Relaxed structures: TaNb6

One point defect at a time was put into TaNb6: Ta-on-Nb antisite (site 2 of 3); Ta vacancy. The perfect cell has 35 atoms. Its lattice was held, and the atoms relaxed.

A neutral Ta-on-Nb antisite (site 2 of 3) in TaNb6 (I4/mmm), 35-atom cell, relaxed in r2SCAN:
{"group": "I4", "cell": {"a": 7.385, "c": 23.127}, "sites": [["Nb", "2a", 0, 0, 0.0275], ["Nb", "2a", 0, 0, 0.1717], ["Nb", "2a", 0, 0, 0.3146], ["Nb", "2a", 0, 0, 0.4569], ["Nb", "2a", 0, 0, 0.7436], ["Nb", "8c", 0.0998, 0.2995, 0.6719], ["Nb", "8c", 0.1, 0.2999, 0.5283], ["Nb", "8c", 0.1, 0.2998, 0.2426], ["Nb", "8c", 0.1003, 0.3011, 0.9574], ["Nb", "8c", 0.1003, 0.3011, 0.8141], ["Nb", "8c", 0.103, 0.3008, 0.3857], ["Ta", "2a", 0, 0, 0.6001], ["Ta", "2a", 0, 0, 0.8857], ["Ta", "8c", 0.0999, 0.2994, 0.1]]}

A neutral Ta-on-Nb antisite (site 2 of 3) in TaNb6 (I4/mmm), 35-atom cell, relaxed in PBEsol:
{"group": "I4", "cell": {"a": 7.316, "c": 22.941}, "sites": [["Nb", "2a", 0, 0, 0.0276], ["Nb", "2a", 0, 0, 0.1717], ["Nb", "2a", 0, 0, 0.3146], ["Nb", "2a", 0, 0, 0.4568], ["Nb", "2a", 0, 0, 0.7435], ["Nb", "8c", 0.0999, 0.2996, 0.6719], ["Nb", "8c", 0.1, 0.2999, 0.5283], ["Nb", "8c", 0.1001, 0.2999, 0.2427], ["Nb", "8c", 0.1003, 0.3011, 0.9573], ["Nb", "8c", 0.1003, 0.3011, 0.8142], ["Nb", "8c", 0.1025, 0.3007, 0.3857], ["Ta", "2a", 0, 0, 0.6001], ["Ta", "2a", 0, 0, 0.8857], ["Ta", "8c", 0.0999, 0.2995, 0.1]]}

A neutral Ta-on-Nb antisite (site 2 of 3) in TaNb6 (I4/mmm), 35-atom cell, relaxed in r2SCAN+SOC:
{"group": "I4", "cell": {"a": 7.385, "c": 23.129}, "sites": [["Nb", "2a", 0, 0, 0.0274], ["Nb", "2a", 0, 0, 0.1717], ["Nb", "2a", 0, 0, 0.3146], ["Nb", "2a", 0, 0, 0.4569], ["Nb", "2a", 0, 0, 0.7436], ["Nb", "8c", 0.0998, 0.2995, 0.6719], ["Nb", "8c", 0.1, 0.2999, 0.5283], ["Nb", "8c", 0.1001, 0.2998, 0.2426], ["Nb", "8c", 0.1003, 0.3011, 0.8141], ["Nb", "8c", 0.1003, 0.3011, 0.9574], ["Nb", "8c", 0.1031, 0.3009, 0.3857], ["Ta", "2a", 0, 0, 0.6001], ["Ta", "2a", 0, 0, 0.8858], ["Ta", "8c", 0.0999, 0.2994, 0.1]]}

A neutral Ta vacancy in TaNb6 (I4/mmm), 35-atom cell, relaxed in r2SCAN:
{"group": "I4/m", "cell": {"a": 7.385, "c": 23.127}, "sites": [["Nb", "4e", 0, 0, 0.1455], ["Nb", "4e", 0, 0, 0.2867], ["Nb", "4e", 0, 0, 0.4267], ["Nb", "16i", 0.0959, 0.2857, 0.0688], ["Nb", "16i", 0.1009, 0.3033, 0.2136], ["Nb", "16i", 0.1014, 0.3008, 0.3586], ["Ta", "8h", 0.0821, 0.2974, 0.5]]}

A neutral Ta vacancy in TaNb6 (I4/mmm), 35-atom cell, relaxed in PBEsol:
{"group": "I4/m", "cell": {"a": 7.316, "c": 22.941}, "sites": [["Nb", "4e", 0, 0, 0.1453], ["Nb", "4e", 0, 0, 0.2866], ["Nb", "4e", 0, 0, 0.4269], ["Nb", "16i", 0.0951, 0.2881, 0.0693], ["Nb", "16i", 0.1009, 0.3029, 0.2136], ["Nb", "16i", 0.1018, 0.3007, 0.3584], ["Ta", "8h", 0.0847, 0.2978, 0.5]]}

A neutral Ta vacancy in TaNb6 (I4/mmm), 35-atom cell, relaxed in r2SCAN+SOC:
{"group": "I4/m", "cell": {"a": 7.385, "c": 23.129}, "sites": [["Nb", "4e", 0, 0, 0.1455], ["Nb", "4e", 0, 0, 0.2866], ["Nb", "4e", 0, 0, 0.4267], ["Nb", "16i", 0.096, 0.2855, 0.0687], ["Nb", "16i", 0.101, 0.3033, 0.2136], ["Nb", "16i", 0.1013, 0.3008, 0.3586], ["Ta", "8h", 0.082, 0.2972, 0.5]]}
